Relaxed point defects in C (R-3m)

Each is one defect in a periodic cell, named by the atoms that it adds and removes. Nearby atoms may have rearranged, and its site needn't be the most stable one. Unless it was free, the lattice is the bulk crystal's, which may come from another functional.

Nb in place of one C atom (C59Nb, charge +1), relaxed in r2SCAN+rVV10:
60
Lattice="-4.5752 -7.9244 0 -9.1504 0 0 -4.5752 -2.6415 -8.1698" pbc="T T T"
C -9.889 -6.495 -7.262
C -8.419 -6.499 -7.245
C -10.584 -5.267 -7.243
C -7.727 -5.276 -7.214
C -9.859 -4.015 -7.239
C -8.457 -4.027 -7.214
C -11.764 -5.126 -6.454
C -10.341 -7.577 -6.439
C -7.976 -7.587 -6.443
C -6.575 -5.136 -6.392
C -10.582 -3.078 -6.449
C -7.763 -3.106 -6.392
C -9.16 -8.287 -5.934
C -11.779 -3.753 -5.934
C -6.589 -3.781 -5.835
C -11.499 -7.434 -5.704
C -6.831 -7.441 -5.663
C -12.209 -6.203 -5.704
C -9.884 -2.158 -5.675
C -6.134 -6.218 -5.638
C -8.474 -2.18 -5.649
C -9.169 -8.856 -4.71
C -12.237 -3.489 -4.691
C -6.14 -3.53 -4.576
C -11.696 -8.162 -4.414
C -6.64 -8.178 -4.373
C -12.945 -6.03 -4.403
C -10.415 -1.619 -4.382
C -7.938 -1.633 -4.371
C -5.392 -6.025 -4.348
C -10.412 -8.909 -3.873
C -12.929 -4.525 -3.879
C -7.935 -8.943 -3.844
C -5.344 -4.534 -3.837
C -11.699 -2.381 -3.831
C -6.656 -2.357 -3.788
C -12.244 -7.055 -3.566
C -6.074 -7.083 -3.489
C -9.172 -1.715 -3.527
C -9.89 -8.378 -2.582
C -8.482 -8.415 -2.554
C -12.283 -4.321 -2.486
C -11.495 -3.113 -2.533
C -6.757 -2.911 -2.403
C -11.788 -6.798 -2.318
C -9.169 -2.316 -2.317
C -6.552 -6.861 -2.238
C -10.601 -7.489 -1.797
C -7.784 -7.52 -1.768
C -11.769 -5.446 -1.779
C -10.34 -3.015 -1.806
C -7.978 -2.98 -1.782
Nb -5.219 -4.033 -1.654
C -6.465 -5.584 -1.55
C -9.89 -6.567 -0.99
C -8.495 -6.581 -0.975
C -10.595 -5.312 -0.996
C -9.864 -4.113 -1.012
C -8.428 -4.108 -0.979
C -7.734 -5.349 -0.94

Nb in place of one C atom (C59Nb, charge -1), loosely relaxed in r2SCAN+rVV10:
60
Lattice="-4.5752 -7.9244 0 -9.1504 0 0 -4.5752 -2.6415 -8.1698" pbc="T T T"
C -9.874 -6.566 -7.367
C -10.576 -5.293 -7.34
C -8.416 -6.517 -7.233
C -7.72 -5.3 -7.212
C -9.847 -4.048 -7.243
C -8.447 -4.04 -7.215
C -10.331 -7.596 -6.456
C -11.741 -5.15 -6.489
C -10.571 -3.101 -6.46
C -7.973 -7.592 -6.421
C -6.578 -5.153 -6.381
C -7.764 -3.123 -6.389
C -9.157 -8.287 -5.914
C -11.756 -3.781 -5.941
C -6.602 -3.798 -5.819
C -11.482 -7.446 -5.72
C -12.202 -6.209 -5.727
C -9.877 -2.167 -5.684
C -8.474 -2.173 -5.659
C -6.833 -7.442 -5.641
C -6.126 -6.23 -5.629
C -9.167 -8.863 -4.692
C -12.238 -3.497 -4.702
C -6.159 -3.552 -4.553
C -11.683 -8.161 -4.418
C -6.641 -8.174 -4.353
C -12.939 -6.03 -4.416
C -10.413 -1.618 -4.387
C -7.943 -1.627 -4.377
C -5.382 -6.031 -4.345
C -10.408 -8.92 -3.862
C -12.936 -4.515 -3.873
C -7.933 -8.941 -3.829
C -5.351 -4.55 -3.821
C -11.695 -2.386 -3.843
C -6.669 -2.363 -3.778
C -12.235 -7.054 -3.58
C -6.069 -7.075 -3.468
C -9.18 -1.685 -3.528
C -9.888 -8.398 -2.562
C -8.482 -8.409 -2.539
C -12.294 -4.311 -2.489
C -11.494 -3.116 -2.55
C -6.774 -2.875 -2.376
C -11.779 -6.79 -2.327
C -9.18 -2.311 -2.332
C -6.566 -6.821 -2.223
C -10.604 -7.479 -1.799
C -7.782 -7.506 -1.751
C -11.771 -5.438 -1.789
C -10.347 -3.006 -1.818
C -8.005 -2.958 -1.767
Nb -5.215 -3.945 -1.634
C -6.474 -5.543 -1.505
C -9.897 -6.554 -0.998
C -8.506 -6.556 -0.983
C -10.605 -5.297 -0.998
C -9.874 -4.098 -1.015
C -8.444 -4.082 -0.968
C -7.741 -5.332 -0.895

Nb in place of one C atom (C59Nb, atomic moments summing to 0.8 μB), loosely relaxed in r2SCAN+rVV10:
60
Lattice="-4.5752 -7.9244 0 -9.1504 0 0 -4.5752 -2.6415 -8.1698" pbc="T T T"
C -9.89 -6.51 -7.279
C -10.587 -5.277 -7.268
C -8.424 -6.504 -7.242
C -7.731 -5.283 -7.216
C -9.861 -4.024 -7.242
C -8.461 -4.031 -7.217
C -11.762 -5.134 -6.461
C -10.581 -3.086 -6.451
C -10.342 -7.58 -6.439
C -7.979 -7.589 -6.438
C -6.581 -5.141 -6.392
C -7.769 -3.111 -6.392
C -9.162 -8.287 -5.926
C -11.777 -3.761 -5.935
C -6.597 -3.786 -5.834
C -11.498 -7.436 -5.702
C -6.835 -7.441 -5.659
C -12.209 -6.204 -5.704
C -9.885 -2.159 -5.68
C -8.478 -2.176 -5.656
C -6.134 -6.222 -5.641
C -9.17 -8.859 -4.703
C -12.241 -3.49 -4.694
C -6.147 -3.536 -4.575
C -11.696 -8.165 -4.412
C -6.643 -8.174 -4.367
C -12.947 -6.029 -4.403
C -5.393 -6.027 -4.351
C -10.415 -1.616 -4.384
C -7.942 -1.631 -4.375
C -10.412 -8.915 -3.867
C -12.936 -4.52 -3.873
C -7.934 -8.942 -3.838
C -5.353 -4.54 -3.842
C -11.698 -2.38 -3.835
C -6.663 -2.361 -3.785
C -12.246 -7.057 -3.564
C -6.075 -7.078 -3.483
C -9.176 -1.703 -3.527
C -9.889 -8.392 -2.571
C -8.482 -8.413 -2.548
C -12.268 -4.321 -2.494
C -11.487 -3.116 -2.542
C -6.757 -2.899 -2.394
C -11.783 -6.797 -2.321
C -9.166 -2.318 -2.326
C -6.556 -6.842 -2.232
C -10.599 -7.488 -1.797
C -7.783 -7.512 -1.765
C -11.763 -5.442 -1.784
C -10.334 -3.015 -1.814
C -7.978 -2.968 -1.773
Nb -5.192 -4.024 -1.679
C -6.457 -5.573 -1.518
C -9.889 -6.565 -0.993
C -8.496 -6.57 -0.98
C -10.592 -5.307 -1.002
C -9.858 -4.11 -1.015
C -8.424 -4.1 -0.973
C -7.727 -5.343 -0.912

Nb in place of one C atom (C59Nb, charge -3), loosely relaxed in r2SCAN+rVV10:
60
Lattice="-4.5752 -7.9244 0 -9.1504 0 0 -4.5752 -2.6415 -8.1698" pbc="T T T"
C -9.897 -6.524 -7.282
C -10.595 -5.296 -7.291
C -9.868 -4.052 -7.282
C -8.457 -6.523 -7.222
C -7.75 -5.319 -7.178
C -8.458 -4.071 -7.229
C -10.341 -7.643 -6.51
C -11.775 -5.106 -6.512
C -10.611 -3.116 -6.497
C -7.714 -3.146 -6.45
C -8.034 -7.61 -6.413
C -6.545 -5.19 -6.421
C -9.201 -8.306 -5.915
C -11.792 -3.772 -5.938
C -6.512 -3.796 -5.925
C -5.994 -6.354 -5.82
C -6.881 -7.455 -5.657
C -9.923 -2.217 -5.713
C -11.362 -7.342 -5.594
C -12.099 -6.125 -5.617
C -8.498 -2.282 -5.644
Nb -13.684 -7.681 -4.93
C -9.206 -8.876 -4.659
C -12.281 -3.515 -4.679
C -6.055 -3.433 -4.646
C -6.702 -8.218 -4.358
C -10.463 -1.753 -4.383
C -11.36 -7.828 -4.276
C -12.613 -5.905 -4.295
C -8.103 -1.995 -4.323
C -7.963 -8.952 -3.812
C -10.436 -8.879 -3.793
C -12.986 -4.557 -3.808
C -11.747 -2.421 -3.803
C -6.77 -2.356 -3.815
C -5.297 -4.173 -3.709
C -9.232 -1.736 -3.507
C -5.914 -7.252 -3.442
C -12.083 -6.948 -3.449
C -9.88 -8.363 -2.478
C -8.475 -8.342 -2.527
C -12.203 -4.357 -2.482
C -6.096 -4.198 -2.494
C -11.527 -3.133 -2.494
C -6.918 -3.035 -2.501
C -6.527 -6.735 -2.337
C -9.237 -2.175 -2.159
C -11.806 -6.8 -2.077
C -7.758 -7.363 -1.84
C -6.524 -5.354 -1.796
C -10.588 -7.436 -1.671
C -11.772 -5.42 -1.662
C -10.367 -2.935 -1.71
C -8.056 -2.884 -1.728
C -8.446 -6.447 -1.013
C -7.722 -5.208 -1.014
C -9.84 -6.472 -0.912
C -10.575 -5.243 -0.891
C -9.886 -4.03 -0.916
C -8.455 -4.012 -0.937

Nb in place of one C atom (C59Nb, charge -2, atomic moments summing to 0.6 μB), loosely relaxed in r2SCAN+rVV10:
60
Lattice="-4.5752 -7.9244 0 -9.1504 0 0 -4.5752 -2.6415 -8.1698" pbc="T T T"
C -9.903 -6.529 -7.277
C -10.602 -5.296 -7.292
C -9.871 -4.056 -7.281
C -8.454 -6.532 -7.228
C -7.751 -5.327 -7.188
C -8.461 -4.078 -7.233
C -10.343 -7.628 -6.496
C -11.778 -5.107 -6.51
C -10.614 -3.116 -6.496
C -8.032 -7.615 -6.414
C -6.546 -5.192 -6.42
C -7.723 -3.164 -6.437
C -9.198 -8.302 -5.901
C -11.8 -3.771 -5.939
C -6.514 -3.809 -5.915
C -5.996 -6.357 -5.82
C -6.884 -7.458 -5.656
C -9.923 -2.231 -5.704
C -11.374 -7.344 -5.594
C -12.104 -6.124 -5.615
C -8.5 -2.286 -5.643
Nb -13.699 -7.671 -4.93
C -9.209 -8.885 -4.66
C -12.284 -3.516 -4.68
C -6.054 -3.442 -4.636
C -6.709 -8.221 -4.357
C -10.467 -1.752 -4.383
C -11.388 -7.847 -4.277
C -12.62 -5.906 -4.295
C -8.102 -1.985 -4.319
C -7.967 -8.956 -3.81
C -10.451 -8.901 -3.788
C -12.986 -4.558 -3.806
C -11.751 -2.423 -3.803
C -6.758 -2.35 -3.805
C -5.293 -4.176 -3.701
C -12.097 -6.953 -3.45
C -9.233 -1.722 -3.509
C -5.923 -7.251 -3.441
C -9.885 -8.37 -2.469
C -8.48 -8.347 -2.525
C -12.205 -4.354 -2.483
C -6.087 -4.201 -2.482
C -11.531 -3.137 -2.496
C -6.908 -3.038 -2.485
C -6.531 -6.736 -2.335
C -9.24 -2.2 -2.168
C -11.796 -6.784 -2.084
C -7.766 -7.362 -1.842
C -6.524 -5.359 -1.793
C -10.58 -7.44 -1.665
C -11.774 -5.422 -1.657
C -10.366 -2.939 -1.711
C -8.048 -2.9 -1.721
C -8.444 -6.454 -0.999
C -7.719 -5.214 -1.001
C -9.838 -6.481 -0.902
C -10.573 -5.246 -0.881
C -9.885 -4.039 -0.91
C -8.448 -4.02 -0.927
